Relaxed structures from a DFT study of an adlayer of chd on Ru(10-15)

They can include metastable forms and reference structures, such as a clean host or a free molecule. Learned potentials proposed many of the starting structures, and made any amorphous part.

A slab (C6H8Ru80), relaxed in rev-vdW-DF2 with the first 40 atoms held:
94
Lattice="12.5651 0 0 -1.1695 10.7792 0 0 0 25" pbc="T T F"
Ru 6.883 0.747 6
Ru 6.591 3.442 6
Ru 6.299 6.136 6
Ru 6.006 8.831 6
Ru 0.308 0.034 6.134
Ru 0.016 2.728 6.134
Ru -0.276 5.423 6.134
Ru -0.569 8.118 6.134
Ru 4.544 1.856 6.803
Ru 4.252 4.551 6.803
Ru 3.96 7.246 6.803
Ru 3.667 9.941 6.803
Ru 10.535 1.143 6.937
Ru 10.242 3.838 6.937
Ru 9.95 6.533 6.937
Ru 9.657 9.227 6.937
Ru 2.498 0.271 7.607
Ru 2.205 2.966 7.607
Ru 1.913 5.661 7.607
Ru 1.621 8.355 7.607
Ru 8.196 2.252 7.741
Ru 7.903 4.947 7.741
Ru 7.611 7.642 7.741
Ru 7.318 10.337 7.741
Ru 0.159 1.381 8.411
Ru -0.134 4.075 8.411
Ru -0.426 6.77 8.411
Ru -0.718 9.465 8.411
Ru 6.149 0.667 8.544
Ru 5.857 3.362 8.544
Ru 5.564 6.057 8.544
Ru 5.272 8.752 8.544
Ru 10.385 2.49 9.214
Ru 10.092 5.185 9.214
Ru 9.8 7.88 9.214
Ru 9.508 10.574 9.214
Ru 3.81 1.777 9.348
Ru 3.518 4.471 9.348
Ru 3.225 7.166 9.348
Ru 2.933 9.861 9.348
Ru 8.347 0.902 10.006
Ru 8.052 3.601 10.001
Ru 7.764 6.298 10.007
Ru 7.472 8.991 10.01
Ru 1.768 0.194 10.121
Ru 1.475 2.884 10.117
Ru 1.182 5.583 10.115
Ru 0.892 8.273 10.118
Ru 6.002 2.014 10.794
Ru 5.711 4.71 10.795
Ru 5.417 7.405 10.794
Ru 5.126 10.101 10.794
Ru 11.97 1.305 10.946
Ru 11.686 3.991 10.949
Ru 11.387 6.688 10.941
Ru 11.087 9.382 10.941
Ru 3.924 0.425 11.648
Ru 3.641 3.118 11.643
Ru 3.346 5.819 11.644
Ru 3.047 8.511 11.646
Ru 9.626 2.408 11.709
Ru 9.335 5.104 11.717
Ru 9.043 7.793 11.739
Ru 8.749 10.498 11.741
Ru 1.587 1.532 12.325
Ru 1.331 4.235 12.306
Ru 1.008 6.933 12.32
Ru 0.696 9.615 12.323
Ru 7.546 0.816 12.469
Ru 7.255 3.516 12.469
Ru 6.965 6.21 12.471
Ru 6.67 8.904 12.472
Ru 11.63 5.363 13.143
Ru 11.29 8.05 13.085
Ru 10.999 10.725 13.086
Ru 5.325 1.941 13.23
Ru 11.918 2.658 13.151
Ru 5.032 4.638 13.229
Ru 4.737 7.331 13.232
Ru 4.441 10.025 13.231
H 9.224 3.041 14.452
C 11.19 2.561 15.217
C -0.18 3.327 15.249
C -0.225 4.782 15.201
C 11.084 5.454 15.242
H 8.941 5.192 15.308
C 9.823 3.204 15.371
H 0.704 5.325 15.389
H 11.263 1.516 15.539
H 0.768 2.853 15.517
H 11.109 6.511 15.541
C 9.85 4.708 15.703
H 9.272 2.665 16.162
H 9.812 4.829 16.803

A slab (C6H8Ru80), relaxed in rev-vdW-DF2 with the first 40 atoms held:
94
Lattice="12.5651 0 0 -1.1695 10.7792 0 0 0 25" pbc="T T F"
Ru 6.883 0.747 6
Ru 6.591 3.442 6
Ru 6.299 6.136 6
Ru 6.006 8.831 6
Ru 0.308 0.034 6.134
Ru 0.016 2.728 6.134
Ru -0.276 5.423 6.134
Ru -0.569 8.118 6.134
Ru 4.544 1.856 6.803
Ru 4.252 4.551 6.803
Ru 3.96 7.246 6.803
Ru 3.667 9.941 6.803
Ru 10.535 1.143 6.937
Ru 10.242 3.838 6.937
Ru 9.95 6.533 6.937
Ru 9.657 9.227 6.937
Ru 2.498 0.271 7.607
Ru 2.205 2.966 7.607
Ru 1.913 5.661 7.607
Ru 1.621 8.355 7.607
Ru 8.196 2.252 7.741
Ru 7.903 4.947 7.741
Ru 7.611 7.642 7.741
Ru 7.318 10.337 7.741
Ru 0.159 1.381 8.411
Ru -0.134 4.075 8.411
Ru -0.426 6.77 8.411
Ru -0.718 9.465 8.411
Ru 6.149 0.667 8.544
Ru 5.857 3.362 8.544
Ru 5.564 6.057 8.544
Ru 5.272 8.752 8.544
Ru 10.385 2.49 9.214
Ru 10.092 5.185 9.214
Ru 9.8 7.88 9.214
Ru 9.508 10.574 9.214
Ru 3.81 1.777 9.348
Ru 3.518 4.471 9.348
Ru 3.225 7.166 9.348
Ru 2.933 9.861 9.348
Ru 8.345 0.91 10.005
Ru 8.059 3.602 10.01
Ru 7.76 6.292 10.005
Ru 7.468 8.99 10.004
Ru 1.768 0.193 10.119
Ru 1.481 2.883 10.117
Ru 1.185 5.585 10.114
Ru 0.892 8.277 10.128
Ru 6.004 2.015 10.793
Ru 5.712 4.711 10.795
Ru 5.419 7.405 10.794
Ru 5.124 10.1 10.795
Ru 11.965 1.298 10.943
Ru 11.673 3.993 10.944
Ru 11.384 6.689 10.936
Ru 11.098 9.391 10.921
Ru 3.928 0.426 11.649
Ru 3.638 3.124 11.645
Ru 3.346 5.814 11.645
Ru 3.055 8.51 11.649
Ru 9.63 2.402 11.742
Ru 9.335 5.11 11.743
Ru 9.037 7.802 11.715
Ru 8.745 10.489 11.714
Ru 1.586 1.563 12.316
Ru 1.291 4.226 12.315
Ru 1.011 6.901 12.319
Ru 0.716 9.607 12.327
Ru 7.549 0.822 12.472
Ru 7.258 3.516 12.471
Ru 6.966 6.209 12.472
Ru 6.672 8.904 12.468
Ru 11.901 2.68 13.087
Ru 11.613 5.335 13.084
Ru 11.274 8.026 13.117
Ru 11.016 10.724 13.133
Ru 5.32 1.941 13.228
Ru 5.033 4.636 13.232
Ru 4.739 7.331 13.23
Ru 4.453 10.028 13.232
H 1.117 9.896 14.362
C 10.45 8.661 15.113
H 9.456 8.208 15.165
C 10.541 10.107 15.193
C -0.752 10.753 15.187
C 11.623 7.865 15.271
C 0.527 9.946 15.33
H 9.637 10.669 15.449
H 0.459 1.004 15.552
H 11.469 6.822 15.579
H 1.194 7.903 15.628
C 0.302 8.517 15.834
H 1.234 10.48 15.988
H 0.187 8.553 16.936

A slab (C6H8Ru80), relaxed in rev-vdW-DF2 with the first 40 atoms held:
94
Lattice="12.5651 0 0 -1.1695 10.7792 0 0 0 25" pbc="T T F"
Ru 6.883 0.747 6
Ru 6.591 3.442 6
Ru 6.299 6.136 6
Ru 6.006 8.831 6
Ru 0.308 0.034 6.134
Ru 0.016 2.728 6.134
Ru -0.276 5.423 6.134
Ru -0.569 8.118 6.134
Ru 4.544 1.856 6.803
Ru 4.252 4.551 6.803
Ru 3.96 7.246 6.803
Ru 3.667 9.941 6.803
Ru 10.535 1.143 6.937
Ru 10.242 3.838 6.937
Ru 9.95 6.533 6.937
Ru 9.657 9.227 6.937
Ru 2.498 0.271 7.607
Ru 2.205 2.966 7.607
Ru 1.913 5.661 7.607
Ru 1.621 8.355 7.607
Ru 8.196 2.252 7.741
Ru 7.903 4.947 7.741
Ru 7.611 7.642 7.741
Ru 7.318 10.337 7.741
Ru 0.159 1.381 8.411
Ru -0.134 4.075 8.411
Ru -0.426 6.77 8.411
Ru -0.718 9.465 8.411
Ru 6.149 0.667 8.544
Ru 5.857 3.362 8.544
Ru 5.564 6.057 8.544
Ru 5.272 8.752 8.544
Ru 10.385 2.49 9.214
Ru 10.092 5.185 9.214
Ru 9.8 7.88 9.214
Ru 9.508 10.574 9.214
Ru 3.81 1.777 9.348
Ru 3.518 4.471 9.348
Ru 3.225 7.166 9.348
Ru 2.933 9.861 9.348
Ru 8.344 0.909 10.016
Ru 8.056 3.601 10.01
Ru 7.761 6.29 10.014
Ru 7.475 8.992 10.024
Ru 1.767 0.193 10.113
Ru 1.476 2.886 10.115
Ru 1.182 5.58 10.112
Ru 0.895 8.275 10.117
Ru 5.996 2.008 10.79
Ru 5.702 4.717 10.789
Ru 5.417 7.409 10.755
Ru 5.124 10.094 10.764
Ru 11.966 1.299 10.935
Ru 11.673 3.993 10.936
Ru 11.385 6.689 10.935
Ru 11.088 9.382 10.937
Ru 3.92 0.42 11.638
Ru 3.334 5.821 11.64
Ru 3.068 8.512 11.647
Ru 9.623 2.407 11.747
Ru 3.63 3.122 11.657
Ru 9.331 5.104 11.747
Ru 9.04 7.795 11.744
Ru 8.748 10.496 11.744
Ru 1.574 1.534 12.327
Ru 1.281 4.227 12.326
Ru 1.001 6.923 12.322
Ru 0.7 9.619 12.321
Ru 7.532 0.815 12.472
Ru 7.249 3.516 12.466
Ru 6.95 6.207 12.469
Ru 6.685 8.897 12.453
Ru 11.883 2.653 13.081
Ru 11.598 5.351 13.081
Ru 11.308 8.042 13.083
Ru 11.013 10.736 13.081
Ru 5.313 1.96 13.222
Ru 5.024 4.627 13.222
Ru 4.716 7.327 13.316
Ru 4.418 10.047 13.323
H 2.14 9.011 14.683
C 5.521 8.157 15.284
H 6.573 7.868 15.364
C 5.215 9.581 15.359
C 4.502 7.187 15.486
C 3.881 10.04 15.47
C 2.728 9.063 15.622
H 6.043 10.268 15.557
H 2.369 6.921 15.732
H 4.89 0.277 15.837
H 4.823 6.195 15.824
C 3.156 7.637 16.019
H 2.024 9.46 16.373
H 3.232 7.587 17.124

A slab (C6H8Ru80), relaxed in rev-vdW-DF2 with the first 40 atoms held:
94
Lattice="12.5651 0 0 -1.1695 10.7792 0 0 0 25" pbc="T T F"
Ru 6.883 0.747 6
Ru 6.591 3.442 6
Ru 6.299 6.136 6
Ru 6.006 8.831 6
Ru 0.308 0.034 6.134
Ru 0.016 2.728 6.134
Ru -0.276 5.423 6.134
Ru -0.569 8.118 6.134
Ru 4.544 1.856 6.803
Ru 4.252 4.551 6.803
Ru 3.96 7.246 6.803
Ru 3.667 9.941 6.803
Ru 10.535 1.143 6.937
Ru 10.242 3.838 6.937
Ru 9.95 6.533 6.937
Ru 9.657 9.227 6.937
Ru 2.498 0.271 7.607
Ru 2.205 2.966 7.607
Ru 1.913 5.661 7.607
Ru 1.621 8.355 7.607
Ru 8.196 2.252 7.741
Ru 7.903 4.947 7.741
Ru 7.611 7.642 7.741
Ru 7.318 10.337 7.741
Ru 0.159 1.381 8.411
Ru -0.134 4.075 8.411
Ru -0.426 6.77 8.411
Ru -0.718 9.465 8.411
Ru 6.149 0.667 8.544
Ru 5.857 3.362 8.544
Ru 5.564 6.057 8.544
Ru 5.272 8.752 8.544
Ru 10.385 2.49 9.214
Ru 10.092 5.185 9.214
Ru 9.8 7.88 9.214
Ru 9.508 10.574 9.214
Ru 3.81 1.777 9.348
Ru 3.518 4.471 9.348
Ru 3.225 7.166 9.348
Ru 2.933 9.861 9.348
Ru 8.344 0.906 10
Ru 8.055 3.603 10.007
Ru 7.764 6.296 10.01
Ru 7.47 8.987 10.006
Ru 1.767 0.189 10.117
Ru 1.474 2.888 10.116
Ru 1.184 5.578 10.118
Ru 0.891 8.279 10.12
Ru 6.003 2.015 10.794
Ru 5.71 4.71 10.794
Ru 5.418 7.406 10.794
Ru 5.125 10.099 10.793
Ru 11.979 1.297 10.95
Ru 11.68 3.992 10.941
Ru 11.379 6.688 10.941
Ru 11.093 9.39 10.946
Ru 3.932 0.423 11.643
Ru 3.638 3.124 11.645
Ru 3.338 5.816 11.647
Ru 3.047 8.51 11.647
Ru 9.625 2.408 11.716
Ru 9.335 5.099 11.738
Ru 9.041 7.803 11.741
Ru 8.75 10.493 11.71
Ru 1.625 1.539 12.306
Ru 1.299 4.238 12.321
Ru 0.988 6.92 12.323
Ru 0.71 9.617 12.325
Ru 7.546 0.821 12.468
Ru 7.257 3.515 12.471
Ru 6.963 6.21 12.472
Ru 6.669 8.901 12.469
Ru 11.912 2.664 13.141
Ru 11.581 5.356 13.085
Ru 11.291 8.031 13.086
Ru 5.324 1.943 13.229
Ru 5.029 4.637 13.232
Ru 4.734 7.33 13.231
Ru 4.447 10.025 13.23
Ru 11.046 10.744 13.152
H 9.512 0.236 14.468
C 0.008 2.134 15.213
H 9.161 2.412 15.207
C 11.292 2.758 15.221
C 10.334 10.651 15.223
C 0.103 0.681 15.254
C 10.112 0.461 15.372
H 0.911 2.709 15.427
H 1.068 0.24 15.518
H 11.268 3.818 15.511
H 10.446 9.611 15.551
C 10.07 1.975 15.653
H 8.427 10.704 16.188
H 9.98 2.132 16.746

A slab (C6H8Ru80), relaxed in rev-vdW-DF2 with the first 40 atoms held:
94
Lattice="12.5651 0 0 -1.1695 10.7792 0 0 0 25" pbc="T T F"
Ru 6.883 0.747 6
Ru 6.591 3.442 6
Ru 6.299 6.136 6
Ru 6.006 8.831 6
Ru 0.308 0.034 6.134
Ru 0.016 2.728 6.134
Ru -0.276 5.423 6.134
Ru -0.569 8.118 6.134
Ru 4.544 1.856 6.803
Ru 4.252 4.551 6.803
Ru 3.96 7.246 6.803
Ru 3.667 9.941 6.803
Ru 10.535 1.143 6.937
Ru 10.242 3.838 6.937
Ru 9.95 6.533 6.937
Ru 9.657 9.227 6.937
Ru 2.498 0.271 7.607
Ru 2.205 2.966 7.607
Ru 1.913 5.661 7.607
Ru 1.621 8.355 7.607
Ru 8.196 2.252 7.741
Ru 7.903 4.947 7.741
Ru 7.611 7.642 7.741
Ru 7.318 10.337 7.741
Ru 0.159 1.381 8.411
Ru -0.134 4.075 8.411
Ru -0.426 6.77 8.411
Ru -0.718 9.465 8.411
Ru 6.149 0.667 8.544
Ru 5.857 3.362 8.544
Ru 5.564 6.057 8.544
Ru 5.272 8.752 8.544
Ru 10.385 2.49 9.214
Ru 10.092 5.185 9.214
Ru 9.8 7.88 9.214
Ru 9.508 10.574 9.214
Ru 3.81 1.777 9.348
Ru 3.518 4.471 9.348
Ru 3.225 7.166 9.348
Ru 2.933 9.861 9.348
Ru 8.344 0.906 10.015
Ru 8.054 3.6 10.017
Ru 7.761 6.299 10.011
Ru 7.471 8.989 10.008
Ru 1.765 0.189 10.11
Ru 1.472 2.89 10.113
Ru 1.181 5.582 10.111
Ru 0.891 8.277 10.111
Ru 5.981 2.022 10.815
Ru 5.716 4.708 10.788
Ru 5.417 7.402 10.786
Ru 5.121 10.106 10.781
Ru 11.968 1.297 10.931
Ru 11.677 3.996 10.93
Ru 11.385 6.691 10.934
Ru 11.092 9.383 10.932
Ru 3.915 0.439 11.623
Ru 3.628 3.113 11.623
Ru 3.337 5.817 11.645
Ru 9.623 2.41 11.741
Ru 9.332 5.109 11.747
Ru 9.052 7.801 11.735
Ru 3.05 8.514 11.66
Ru 8.749 10.49 11.741
Ru 1.573 1.535 12.317
Ru 1.28 4.233 12.322
Ru 0.996 6.925 12.326
Ru 0.696 9.617 12.322
Ru 7.578 0.809 12.461
Ru 7.309 3.535 12.459
Ru 6.968 6.205 12.469
Ru 6.661 8.91 12.464
Ru 11.881 2.654 13.077
Ru 11.595 5.35 13.077
Ru 11.307 8.046 13.08
Ru 11.007 10.737 13.079
Ru 4.73 7.328 13.214
Ru 4.451 10.011 13.209
Ru 4.993 4.7 13.253
Ru 5.352 1.9 13.408
H 2.38 1.726 14.709
C 4.313 0.888 15.147
C 4.939 3.526 15.096
H 2.89 10.595 15.12
H 5.28 4.609 15.248
H 2.82 3.93 15.301
C 6.014 2.592 15.38
C 5.657 1.222 15.497
C 3.151 1.786 15.506
H 7.039 2.931 15.543
H 6.407 0.464 15.736
C 3.577 3.247 15.717
H 2.659 1.393 16.416
H 3.647 3.467 16.799

A slab (C12H16Ru80), relaxed in rev-vdW-DF2 with the first 40 atoms held:
108
Lattice="12.5651 0 0 -1.1695 10.7792 0 0 0 25" pbc="T T F"
Ru 6.883 0.747 6
Ru 6.591 3.442 6
Ru 6.299 6.136 6
Ru 6.006 8.831 6
Ru 0.308 0.034 6.134
Ru 0.016 2.728 6.134
Ru -0.276 5.423 6.134
Ru -0.569 8.118 6.134
Ru 4.544 1.856 6.803
Ru 4.252 4.551 6.803
Ru 3.96 7.246 6.803
Ru 3.667 9.941 6.803
Ru 10.535 1.143 6.937
Ru 10.242 3.838 6.937
Ru 9.95 6.533 6.937
Ru 9.657 9.227 6.937
Ru 2.498 0.271 7.607
Ru 2.205 2.966 7.607
Ru 1.913 5.661 7.607
Ru 1.621 8.355 7.607
Ru 8.196 2.252 7.741
Ru 7.903 4.947 7.741
Ru 7.611 7.642 7.741
Ru 7.318 10.337 7.741
Ru 0.159 1.381 8.411
Ru -0.134 4.075 8.411
Ru -0.426 6.77 8.411
Ru -0.718 9.465 8.411
Ru 6.149 0.667 8.544
Ru 5.857 3.362 8.544
Ru 5.564 6.057 8.544
Ru 5.272 8.752 8.544
Ru 10.385 2.49 9.214
Ru 10.092 5.185 9.214
Ru 9.8 7.88 9.214
Ru 9.508 10.574 9.214
Ru 3.81 1.777 9.348
Ru 3.518 4.471 9.348
Ru 3.225 7.166 9.348
Ru 2.933 9.861 9.348
Ru 8.344 0.911 10.014
Ru 8.057 3.602 10.012
Ru 7.758 6.287 10.011
Ru 7.471 8.991 10.014
Ru 1.766 0.195 10.116
Ru 1.478 2.884 10.12
Ru 1.181 5.585 10.121
Ru 0.895 8.273 10.124
Ru 5.998 2.006 10.789
Ru 5.705 4.719 10.788
Ru 5.417 7.408 10.757
Ru 5.127 10.095 10.762
Ru 11.972 1.301 10.939
Ru 11.668 3.993 10.942
Ru 11.388 6.696 10.948
Ru 11.104 9.38 10.951
Ru 3.928 0.422 11.636
Ru 3.328 5.817 11.638
Ru 3.075 8.511 11.643
Ru 9.622 2.402 11.742
Ru 3.627 3.122 11.654
Ru 9.328 5.109 11.745
Ru 9.039 7.795 11.709
Ru 8.747 10.497 11.716
Ru 1.587 1.545 12.326
Ru 1.274 4.225 12.328
Ru 1.007 6.923 12.329
Ru 0.75 9.625 12.308
Ru 7.531 0.814 12.476
Ru 7.247 3.516 12.468
Ru 6.945 6.205 12.47
Ru 6.687 8.904 12.451
Ru 11.871 2.661 13.085
Ru 11.587 5.337 13.087
Ru 11.04 10.754 13.14
Ru 5.313 1.958 13.223
Ru 5.024 4.62 13.222
Ru 11.314 8.056 13.155
Ru 4.704 7.321 13.313
Ru 4.434 10.042 13.329
H 8.526 8.507 14.4
H 2.082 9.199 14.644
C 11.608 0.108 15.219
C 10.476 7.993 15.183
C -0.887 10.185 15.221
H 8.297 10.681 15.204
C 5.381 7.981 15.331
C -0.877 8.73 15.267
C 9.122 8.667 15.324
C 5.196 9.427 15.378
H 0.047 10.712 15.433
H 11.648 1.166 15.516
H 10.511 6.944 15.5
H 2.11 7.038 15.526
C 4.265 7.109 15.45
H 6.391 7.597 15.483
C 3.91 10.01 15.468
H 0.041 8.229 15.581
C 2.667 9.144 15.586
H 6.074 10.042 15.591
C 9.173 10.174 15.644
H 4.466 6.082 15.777
H 5.008 0.249 15.859
C 2.934 7.661 15.915
H 8.565 8.147 16.124
H 2.012 9.579 16.361
H 9.093 10.307 16.741
H 2.917 7.538 17.017

A slab (C12H16Ru80), relaxed in rev-vdW-DF2 with the first 40 atoms held:
108
Lattice="12.5651 0 0 -1.1695 10.7792 0 0 0 25" pbc="T T F"
Ru 6.883 0.747 6
Ru 6.591 3.442 6
Ru 6.299 6.136 6
Ru 6.006 8.831 6
Ru 0.308 0.034 6.134
Ru 0.016 2.728 6.134
Ru -0.276 5.423 6.134
Ru -0.569 8.118 6.134
Ru 4.544 1.856 6.803
Ru 4.252 4.551 6.803
Ru 3.96 7.246 6.803
Ru 3.667 9.941 6.803
Ru 10.535 1.143 6.937
Ru 10.242 3.838 6.937
Ru 9.95 6.533 6.937
Ru 9.657 9.227 6.937
Ru 2.498 0.271 7.607
Ru 2.205 2.966 7.607
Ru 1.913 5.661 7.607
Ru 1.621 8.355 7.607
Ru 8.196 2.252 7.741
Ru 7.903 4.947 7.741
Ru 7.611 7.642 7.741
Ru 7.318 10.337 7.741
Ru 0.159 1.381 8.411
Ru -0.134 4.075 8.411
Ru -0.426 6.77 8.411
Ru -0.718 9.465 8.411
Ru 6.149 0.667 8.544
Ru 5.857 3.362 8.544
Ru 5.564 6.057 8.544
Ru 5.272 8.752 8.544
Ru 10.385 2.49 9.214
Ru 10.092 5.185 9.214
Ru 9.8 7.88 9.214
Ru 9.508 10.574 9.214
Ru 3.81 1.777 9.348
Ru 3.518 4.471 9.348
Ru 3.225 7.166 9.348
Ru 2.933 9.861 9.348
Ru 8.347 0.906 10.003
Ru 8.053 3.604 10.011
Ru 7.768 6.299 10.028
Ru 7.468 8.988 10.011
Ru 1.769 0.19 10.12
Ru 1.478 2.883 10.131
Ru 1.184 5.579 10.114
Ru 0.895 8.284 10.12
Ru 6 2.023 10.787
Ru 5.706 4.704 10.774
Ru 5.416 7.413 10.774
Ru 5.132 10.095 10.784
Ru 11.981 1.295 10.923
Ru 11.68 3.992 10.935
Ru 11.38 6.688 10.944
Ru 11.091 9.384 10.943
Ru 3.635 3.133 11.647
Ru 3.333 5.814 11.608
Ru 3.055 8.494 11.647
Ru 3.933 0.43 11.66
Ru 9.624 2.404 11.717
Ru 9.337 5.096 11.738
Ru 9.043 7.808 11.743
Ru 8.745 10.493 11.718
Ru 1.593 1.549 12.333
Ru 1.301 4.252 12.321
Ru 0.994 6.926 12.316
Ru 0.712 9.594 12.322
Ru 7.555 0.825 12.461
Ru 7.273 3.496 12.46
Ru 6.951 6.208 12.478
Ru 6.692 8.926 12.466
Ru 11.856 2.667 13.12
Ru 11.61 5.366 13.085
Ru 11.319 8.016 13.088
Ru 11.016 10.752 13.134
Ru 5.335 1.924 13.222
Ru 4.438 10.049 13.215
Ru 5.006 4.601 13.313
Ru 4.673 7.395 13.298
H 2.038 1.36 14.399
H 7.574 6.101 14.358
C 11.168 1.854 15.105
H 10.098 2.074 15.144
C 0.394 0.115 15.195
C 11.576 0.464 15.189
C 12.136 2.89 15.274
C 5.954 4.871 15.302
C 4.19 6.647 15.318
C 1.463 1.184 15.358
C 4.585 5.253 15.379
C 7.037 5.933 15.353
H 3.127 6.88 15.441
C 5.176 7.676 15.413
H 9.647 10.495 15.438
H 11.752 3.874 15.578
H 7.297 8.069 15.611
H -0.511 9.897 15.556
H 1.654 3.325 15.652
H 6.23 3.886 15.686
H 3.835 4.522 15.699
H 4.837 8.66 15.76
C 0.92 2.528 15.856
C 6.564 7.291 15.88
H 2.257 0.818 16.033
H 7.889 5.563 15.952
H 0.805 2.471 16.957
H 6.542 7.245 16.988

A slab (C12H16Ru80), relaxed in rev-vdW-DF2 with the first 40 atoms held:
108
Lattice="12.5651 0 0 -1.1695 10.7792 0 0 0 25" pbc="T T F"
Ru 6.883 0.747 6
Ru 6.591 3.442 6
Ru 6.299 6.136 6
Ru 6.006 8.831 6
Ru 0.308 0.034 6.134
Ru 0.016 2.728 6.134
Ru -0.276 5.423 6.134
Ru -0.569 8.118 6.134
Ru 4.544 1.856 6.803
Ru 4.252 4.551 6.803
Ru 3.96 7.246 6.803
Ru 3.667 9.941 6.803
Ru 10.535 1.143 6.937
Ru 10.242 3.838 6.937
Ru 9.95 6.533 6.937
Ru 9.657 9.227 6.937
Ru 2.498 0.271 7.607
Ru 2.205 2.966 7.607
Ru 1.913 5.661 7.607
Ru 1.621 8.355 7.607
Ru 8.196 2.252 7.741
Ru 7.903 4.947 7.741
Ru 7.611 7.642 7.741
Ru 7.318 10.337 7.741
Ru 0.159 1.381 8.411
Ru -0.134 4.075 8.411
Ru -0.426 6.77 8.411
Ru -0.718 9.465 8.411
Ru 6.149 0.667 8.544
Ru 5.857 3.362 8.544
Ru 5.564 6.057 8.544
Ru 5.272 8.752 8.544
Ru 10.385 2.49 9.214
Ru 10.092 5.185 9.214
Ru 9.8 7.88 9.214
Ru 9.508 10.574 9.214
Ru 3.81 1.777 9.348
Ru 3.518 4.471 9.348
Ru 3.225 7.166 9.348
Ru 2.933 9.861 9.348
Ru 8.346 0.904 10.011
Ru 8.055 3.602 9.999
Ru 7.764 6.298 10.013
Ru 7.474 8.994 10.029
Ru 1.769 0.198 10.123
Ru 1.477 2.884 10.119
Ru 1.183 5.581 10.118
Ru 0.89 8.273 10.118
Ru 6.008 2.009 10.784
Ru 5.71 4.718 10.787
Ru 5.412 7.397 10.775
Ru 5.122 10.108 10.773
Ru 11.973 1.305 10.944
Ru 11.39 6.686 10.94
Ru 11.086 9.381 10.941
Ru 11.69 3.993 10.95
Ru 3.925 0.41 11.649
Ru 3.342 5.829 11.642
Ru 3.035 8.508 11.609
Ru 9.626 2.406 11.714
Ru 3.645 3.122 11.655
Ru 9.334 5.105 11.721
Ru 9.042 7.794 11.736
Ru 8.749 10.501 11.74
Ru 1.586 1.534 12.332
Ru 1.333 4.232 12.312
Ru 1.01 6.933 12.321
Ru 0.69 9.615 12.323
Ru 7.566 0.839 12.463
Ru 7.263 3.52 12.46
Ru 6.981 6.19 12.461
Ru 6.657 8.903 12.479
Ru 11.63 5.363 13.145
Ru 11.293 8.051 13.085
Ru 10.998 10.722 13.085
Ru 5.319 1.964 13.216
Ru 11.919 2.656 13.152
Ru 5.038 4.618 13.219
Ru 4.713 7.295 13.314
Ru 4.375 10.088 13.297
H 7.267 8.792 14.372
H 9.233 3.029 14.48
C 11.213 2.566 15.223
C -0.162 3.342 15.241
C -0.22 4.797 15.195
C 11.083 5.459 15.241
H 8.944 5.176 15.323
C 5.645 7.567 15.31
C 3.883 9.347 15.315
C 9.841 3.198 15.391
H 0.706 5.348 15.385
C 4.276 7.952 15.375
C 6.73 8.627 15.366
H 2.82 9.58 15.434
C 4.87 10.374 15.414
H 0.791 2.876 15.502
H 11.101 6.517 15.538
H 11.3 1.523 15.551
H 6.992 10.763 15.618
C 9.859 4.704 15.717
H 5.916 6.582 15.696
H 3.52 7.221 15.682
H 5.699 0.579 15.76
C 6.256 9.988 15.887
H 7.577 8.257 15.97
H 9.305 2.66 16.194
H 9.827 4.829 16.818
H 6.228 9.945 16.995
